Relaxed structures: Fm-3m K2Se(110) on Fm-3m LaN(100)

2 cells of K2Se(110) on 6 of LaN(100), with [001] along [011]; the film is strained by +3.9% and −2.0% in the plane and −0.8% along its normal. The learned potential PET-MAD placed the film on the substrate, for up to three pairs of terminations. DFT then relaxed up to 6 Å on each side of the interface, with the rest of the substrate held and the rest of the film rigid, and the same atoms of each slab alone.

The interface (28 K, 54 La, 54 N and 14 Se atoms), relaxed in r2SCAN+rVV10:
150
Lattice="7.4812 0 0 0 11.2218 0 0 0 53.76" pbc="T T F"
La 0.002 0.002 6.96
La 3.743 0.002 6.96
La 0.002 3.743 6.96
La 3.743 3.743 6.96
La 0.002 7.484 6.96
La 3.743 7.484 6.96
N 1.864 1.858 7.053
N 5.604 1.858 7.053
N 1.864 5.598 7.053
N 5.604 5.598 7.053
N 1.864 9.339 7.053
N 5.604 9.339 7.053
N 3.737 0.003 9.405
N 7.477 0.003 9.405
N 3.737 3.743 9.405
N 7.477 3.743 9.405
N 3.737 7.484 9.405
N 7.477 7.484 9.405
La 1.873 1.87 9.486
La 5.614 1.87 9.486
La 1.873 5.611 9.486
La 5.614 5.611 9.486
La 1.873 9.352 9.486
La 5.614 9.352 9.486
La 0 0 12.081
La 3.741 0 12.081
N 1.87 1.87 12.081
N 5.611 1.87 12.081
La 0 3.741 12.081
La 3.741 3.741 12.081
N 1.87 5.611 12.081
N 5.611 5.611 12.081
La 0 7.481 12.081
La 3.741 7.481 12.081
N 1.87 9.351 12.081
N 5.611 9.351 12.081
N 0 0 14.726
N 3.741 0 14.726
La 1.87 1.87 14.726
La 5.611 1.87 14.726
N 0 3.741 14.726
N 3.741 3.741 14.726
La 1.87 5.611 14.726
La 5.611 5.611 14.726
N 0 7.481 14.726
N 3.741 7.481 14.726
La 1.87 9.351 14.726
La 5.611 9.351 14.726
La 0 0 17.371
La 3.741 0 17.371
N 1.87 1.87 17.371
N 5.611 1.87 17.371
La 0 3.741 17.371
La 3.741 3.741 17.371
N 1.87 5.611 17.371
N 5.611 5.611 17.371
La 0 7.481 17.371
La 3.741 7.481 17.371
N 1.87 9.351 17.371
N 5.611 9.351 17.371
N 0 0 20.016
N 3.741 0 20.016
La 1.87 1.87 20.016
La 5.611 1.87 20.016
N 0 3.741 20.016
N 3.741 3.741 20.016
La 1.87 5.611 20.016
La 5.611 5.611 20.016
N 0 7.481 20.016
N 3.741 7.481 20.016
La 1.87 9.351 20.016
La 5.611 9.351 20.016
La 0 0 22.661
La 3.741 0 22.661
N 1.87 1.87 22.661
N 5.611 1.87 22.661
La 0 3.741 22.661
La 3.741 3.741 22.661
N 1.87 5.611 22.661
N 5.611 5.611 22.661
La 0 7.481 22.661
La 3.741 7.481 22.661
N 1.87 9.351 22.661
N 5.611 9.351 22.661
N 0.014 0 25.34
La 1.868 5.611 25.264
La 5.648 5.611 25.275
La 1.856 1.85 25.372
La 5.655 1.852 25.376
N 0.007 3.738 25.408
N 3.746 3.712 25.384
N 0.006 7.484 25.405
N 3.745 7.513 25.385
La 1.856 9.37 25.373
La 5.655 9.369 25.376
N 3.756 0.001 25.536
N 1.846 5.615 27.622
N 5.448 5.619 27.628
N 1.713 1.939 27.84
N 5.485 1.9 27.834
La 3.77 3.797 27.793
La 3.769 7.426 27.794
N 1.708 9.293 27.842
N 5.489 9.334 27.837
La 3.825 0.003 27.931
La 0.051 3.824 27.908
La 0.048 7.39 27.911
La 0.075 11.217 28.11
Se 7.469 5.62 30.927
K 1.79 2.701 30.97
K 5.689 2.696 30.952
K 1.79 8.542 30.969
K 5.691 8.546 30.953
Se 0.001 0.011 31.236
Se 3.742 2.814 33.584
K 1.901 5.622 33.565
K 5.575 5.622 33.569
Se 3.742 8.43 33.583
K 1.954 0.011 33.728
K 5.53 0.011 33.727
Se 0.002 0.01 36.297
K 1.843 2.816 36.295
K 5.639 2.817 36.296
Se 0.002 5.621 36.297
K 1.843 8.427 36.295
K 5.639 8.428 36.296
K 1.899 0.011 38.973
K 5.584 0.011 38.972
Se 3.743 2.816 38.974
K 1.899 5.622 38.973
K 5.584 5.622 38.972
Se 3.743 8.427 38.974
K 1.843 2.816 41.65
K 5.639 2.817 41.65
K 1.843 8.427 41.65
K 5.639 8.428 41.65
Se 0.002 0.01 41.651
Se 0.002 5.621 41.651
K 1.919 0.016 44.278
K 5.562 0.015 44.27
K 1.919 5.627 44.278
K 5.562 5.626 44.27
Se 3.738 2.822 44.376
Se 3.738 8.433 44.376
Se 7.474 0.018 46.834
Se 7.474 5.629 46.834
K 1.702 2.823 46.929
K 5.759 2.828 46.939
K 1.702 8.434 46.929
K 5.759 8.439 46.939

The strained slab of Fm-3m K2Se(110) alone (28 K and 14 Se atoms), relaxed in r2SCAN+rVV10:
42
Lattice="7.4812 0 0 0 11.2218 0 0 0 30.24" pbc="T T F"
K 5.756 2.832 7.147
K 1.702 2.835 7.185
K 1.698 8.445 7.186
K 5.752 8.442 7.156
Se 7.47 0.026 7.266
Se 7.471 5.637 7.274
Se 3.748 2.824 9.726
Se 3.746 8.436 9.724
K 1.924 0.016 9.816
K 5.558 0.022 9.828
K 1.932 5.63 9.822
K 5.568 5.63 9.837
Se 0.008 0.011 12.452
K 1.849 2.817 12.45
K 5.645 2.817 12.451
Se 0.008 5.622 12.452
K 1.849 8.427 12.45
K 5.645 8.428 12.451
K 1.904 0.012 15.128
K 5.59 0.011 15.127
Se 3.749 2.816 15.129
K 1.904 5.623 15.128
K 5.59 5.622 15.127
Se 3.749 8.427 15.129
Se 0.008 0.011 17.806
K 1.849 2.817 17.804
K 5.645 2.817 17.805
Se 0.008 5.622 17.806
K 1.849 8.427 17.804
K 5.645 8.428 17.805
K 1.925 0.016 20.432
K 5.568 0.015 20.425
K 1.925 5.627 20.432
K 5.568 5.626 20.425
Se 3.744 2.822 20.531
Se 3.744 8.433 20.531
Se 7.48 0.019 22.989
Se 7.48 5.629 22.989
K 1.708 2.823 23.084
K 5.765 2.828 23.093
K 1.708 8.434 23.084
K 5.765 8.439 23.093
